Relaxed crystal structures

CoSnF7 (P42/mmc), relaxed in r2SCAN+U+rVV10:
{"group": "P4_2/mmc", "cell": {"a": 6.184, "c": 7.476}, "sites": [["Co", "2a", 0, 0, 0], ["Sn", "2c", 0, 0.5, 0], ["F", "2e", 0, 0, 0.25], ["F", "4i", 0, 0.5, 0.2536], ["F", "8q", 0.2033, 0.2399, 0]]}

CoSnF7 (P21), relaxed in r2SCAN+U+rVV10:
{"group": "P2_1", "cell": {"a": 4.842, "b": 4.604, "c": 9.782, "beta": 103.05}, "sites": [["Co", "2a", 0.0801, 0, 0.1431], ["Sn", "2a", 0.3457, 0.0026, 0.6867], ["F", "2a", 0.0313, 0.7425, 0.7276], ["F", "2a", 0.0956, 0.2563, 0.5669], ["F", "2a", 0.1413, 0.7604, 0.0025], ["F", "2a", 0.2502, 0.247, 0.8465], ["F", "2a", 0.3033, 0.7483, 0.279], ["F", "2a", 0.404, 0.2615, 0.1516], ["F", "2a", 0.4712, 0.7269, 0.5708]]}

CoSnF7 (C2221), relaxed in r2SCAN+U+rVV10:
{"group": "C222_1", "cell": {"a": 20.229, "b": 4.657, "c": 4.64}, "sites": [["Sn", "4a", 0.0738, 0.5, 0], ["Co", "4a", 0.2865, 0, 0], ["F", "4b", 0, 0.3341, 0.25], ["F", "8c", 0.0744, 0.8247, 0.2438], ["F", "8c", 0.1472, 0.3351, 0.2508], ["F", "8c", 0.2203, 0.8089, 0.2532]]}

CoSnF7 (Pnna), relaxed in r2SCAN+U+rVV10:
{"group": "Pnna", "cell": {"a": 9.684, "b": 4.701, "c": 11.273}, "sites": [["Co", "4c", 0.25, 0, 0.13], ["Sn", "4b", 0, 0.5, 0], ["F", "4d", 0.3187, 0.25, 0.25], ["F", "8e", 0.0914, 0.2331, 0.1223], ["F", "8e", 0.3319, 0.2432, 0.0095], ["F", "8e", 0.081, 0.2874, 0.877]]}

CoSnF7 (P-1), relaxed in r2SCAN+U+rVV10:
{"group": "P-1", "cell": {"a": 9.588, "b": 5.297, "c": 9.991, "alpha": 103.54, "beta": 103.94, "gamma": 89.99}, "sites": [["Co", "1a", 0, 0, 0], ["Co", "1d", 0.5, 0, 0], ["Co", "2i", 0.2483, 0.4981, -0.0042], ["Sn", "2i", 0.212, 0.4318, 0.3456], ["Sn", "2i", 0.7121, 0.9296, 0.3495], ["F", "2i", 0.0822, 0.2861, 0.9458], ["F", "2i", 0.5855, 0.2908, 0.9533], ["F", "2i", 0.1392, 0.7868, 0.9469], ["F", "2i", 0.6426, 0.7903, 0.9524], ["F", "2i", 0.1194, 0.1147, 0.1907], ["F", "2i", 0.6141, 0.1045, 0.1935], ["F", "2i", 0.2292, 0.6063, 0.1888], ["F", "2i", 0.7301, 0.6128, 0.1957], ["F", "2i", 0.1852, 0.251, 0.498], ["F", "2i", 0.3093, 0.7519, 0.4977], ["F", "2i", 0.3905, 0.2799, 0.3498], ["F", "2i", 0.0325, 0.5803, 0.3412], ["F", "2i", 0.8884, 0.0813, 0.3446], ["F", "2i", 0.5353, 0.7762, 0.3514]]}

CoSnF7 (P-1), relaxed in r2SCAN+U+rVV10:
{"group": "P-1", "cell": {"a": 5.064, "b": 5.471, "c": 10.084, "alpha": 57.52, "beta": 74.74, "gamma": 90.11}, "sites": [["Sn", "2i", 0.1411, -0.0111, 0.231], ["Co", "2i", 0.6223, 0.4851, 0.2341], ["F", "2i", 0.8269, 0.247, 0.5544], ["F", "2i", 0.21, 0.2338, 0.7324], ["F", "2i", 0.6467, 0.2449, 0.8444], ["F", "2i", 0.1374, 0.2517, 0.9959], ["F", "2i", 0.4947, 0.2595, 0.1533], ["F", "2i", 0.9343, 0.2692, 0.2652], ["F", "2i", 0.3913, 0.2605, 0.43]]}

GaSnF7 (P-1), relaxed in r2SCAN+U+rVV10:
{"group": "P-1", "cell": {"a": 5.166, "b": 5.424, "c": 10.111, "alpha": 56.08, "beta": 67.25, "gamma": 89.53}, "sites": [["Sn", "2i", 0.0398, -0.0682, 0.291], ["Ga", "2i", 0.5766, 0.4993, 0.2283], ["F", "2i", 0.8416, 0.2853, 0.5221], ["F", "2i", 0.2637, 0.2432, 0.7335], ["F", "2i", 0.6999, 0.271, 0.8066], ["F", "2i", 0.1697, 0.2161, 1.0164], ["F", "2i", 0.4099, 0.2557, 0.1868], ["F", "2i", 0.877, 0.2992, 0.2429], ["F", "2i", 0.3424, 0.224, 0.4746]]}

CoSnF7 (P-1), relaxed in r2SCAN+U+rVV10:
{"group": "P-1", "cell": {"a": 5.188, "b": 5.441, "c": 10.152, "alpha": 56.15, "beta": 67.72, "gamma": 89.69}, "sites": [["Sn", "2i", 0.0518, 0.9336, 0.2864], ["Co", "2i", 0.5812, 0.4954, 0.2294], ["F", "2i", 0.8452, 0.2852, 0.5212], ["F", "2i", 0.2609, 0.2364, 0.7306], ["F", "2i", 0.7019, 0.2694, 0.8102], ["F", "2i", 0.1688, 0.2244, 0.0096], ["F", "2i", 0.4213, 0.2465, 0.1817], ["F", "2i", 0.8886, 0.2881, 0.2486], ["F", "2i", 0.3464, 0.2314, 0.4663]]}

CoSnF7 (P-1), relaxed in r2SCAN+U+rVV10:
{"group": "P-1", "cell": {"a": 4.785, "b": 7.392, "c": 6.707, "alpha": 86.14, "beta": 70.21, "gamma": 89.33}, "sites": [["Sn", "2i", 0.1256, 0.2153, 0.2226], ["Co", "2i", 0.8369, 0.2865, 0.7765], ["F", "2i", 0.8409, 0.7485, 0.495], ["F", "2i", 0.2602, 0.8872, 0.6479], ["F", "2i", 0.7024, 0.0331, 0.7958], ["F", "2i", 0.0922, 0.1968, 0.9308], ["F", "2i", 0.5332, 0.3087, 0.0668], ["F", "2i", 0.9949, 0.4711, 0.2093], ["F", "2i", 0.3947, 0.6147, 0.3475]]}

CoSnF7 (P21/c), relaxed in r2SCAN+U+rVV10:
{"group": "P2_1/n", "cell": {"a": 5.478, "b": 5.049, "c": 16.121, "beta": 90.53}, "sites": [["Sn", "4e", 0.2212, 0.2629, 0.1163], ["Co", "4e", 0.7194, 0.7455, 0.1166], ["F", "4e", 0.1915, 0.4126, 0.223], ["F", "4e", 0.9685, 0.067, 0.8664], ["F", "4e", 0.0878, 0.5643, 0.9228], ["F", "4e", 0.2506, 0.1341, 0.9986], ["F", "4e", 0.4119, 0.5769, 0.077], ["F", "4e", 0.5378, 0.0774, 0.1336], ["F", "4e", 0.6931, 0.6154, 0.2146]]}

CoSnF7 (R-3), relaxed in r2SCAN+U+rVV10:
{"group": "R-3", "cell": {"a": 13.084, "c": 13.656}, "sites": [["Sn", "18f", 0.296, 0.8542, 0.0067], ["Co", "18f", 0.2861, 0.8514, 0.5097], ["F", "18f", 0.0619, 0.1501, 0.0854], ["F", "18f", 0.3481, 1.0003, 0.0894], ["F", "18f", 0.6222, 0.8529, 0.082], ["F", "18f", 0.912, 0.7017, 0.0779], ["F", "18f", 0.1897, 0.5799, 0.0799], ["F", "18f", 0.4845, 0.4298, 0.0857], ["F", "18f", 0.7675, 0.2801, 0.0878]]}

GaSnF7 (R-3), relaxed in r2SCAN+U+rVV10:
{"group": "R-3", "cell": {"a": 12.986, "c": 13.599}, "sites": [["Sn", "18f", 0.2846, 0.8521, 0.0082], ["Ga", "18f", 0.2972, 0.8532, 0.5077], ["F", "18f", 0.1503, 0.0956, 0.0914], ["F", "18f", 0.4212, 0.9679, 0.0912], ["F", "18f", 0.7125, 0.8183, 0.0885], ["F", "18f", 0.9892, 0.6684, 0.0804], ["F", "18f", 0.2865, 0.5229, 0.0834], ["F", "18f", 0.5672, 0.3914, 0.0795], ["F", "18f", 0.8538, 0.2419, 0.0818]]}

GaSnF7 (C2221), relaxed in r2SCAN+U+rVV10:
{"group": "C222_1", "cell": {"a": 20.029, "b": 4.676, "c": 4.589}, "sites": [["Sn", "4a", 0.0751, 0.5, 0], ["Ga", "4a", 0.2833, 0, 0], ["F", "4b", 0, 0.3354, 0.25], ["F", "8c", 0.0752, 0.8259, 0.242], ["F", "8c", 0.1488, 0.3407, 0.2615], ["F", "8c", 0.2198, 0.818, 0.2435]]}

CoSnF7 (P21/c), relaxed in HSE06+D3:
{"group": "P2_1/n", "cell": {"a": 5.502, "b": 5.374, "c": 16.494, "beta": 90.56}, "sites": [["Sn", "4e", 0.2378, 0.2576, 0.1167], ["Co", "4e", 0.737, 0.7473, 0.1182], ["F", "4e", 0.2267, 0.3461, 0.2268], ["F", "4e", 0.9625, 0.0479, 0.8768], ["F", "4e", 0.0592, 0.5495, 0.913], ["F", "4e", 0.254, 0.1758, 0.9984], ["F", "4e", 0.4389, 0.5533, 0.0882], ["F", "4e", 0.5394, 0.056, 0.1254], ["F", "4e", 0.7342, 0.6669, 0.2179]]}

CoSnF7 (P-1), relaxed in HSE06+D3:
{"group": "P-1", "cell": {"a": 9.862, "b": 5.32, "c": 10.066, "alpha": 104.24, "beta": 104.3, "gamma": 89.99}, "sites": [["Co", "1a", 0, 0, 0], ["Co", "1d", 0.5, 0, 0], ["Co", "2i", 0.249, 0.4975, -0.0024], ["Sn", "2i", 0.212, 0.4302, 0.3468], ["Sn", "2i", 0.7125, 0.9265, 0.3491], ["F", "2i", 0.0929, 0.2729, 0.9498], ["F", "2i", 0.5958, 0.2789, 0.9576], ["F", "2i", 0.1321, 0.7752, 0.9537], ["F", "2i", 0.6326, 0.7768, 0.9536], ["F", "2i", 0.1148, 0.1158, 0.1918], ["F", "2i", 0.6123, 0.0934, 0.1934], ["F", "2i", 0.232, 0.5967, 0.1904], ["F", "2i", 0.7344, 0.613, 0.195], ["F", "2i", 0.1881, 0.2518, 0.4987], ["F", "2i", 0.3089, 0.7527, 0.4985], ["F", "2i", 0.3829, 0.2744, 0.3488], ["F", "2i", 0.04, 0.5833, 0.3434], ["F", "2i", 0.8819, 0.0834, 0.3463], ["F", "2i", 0.5419, 0.7692, 0.3487]]}
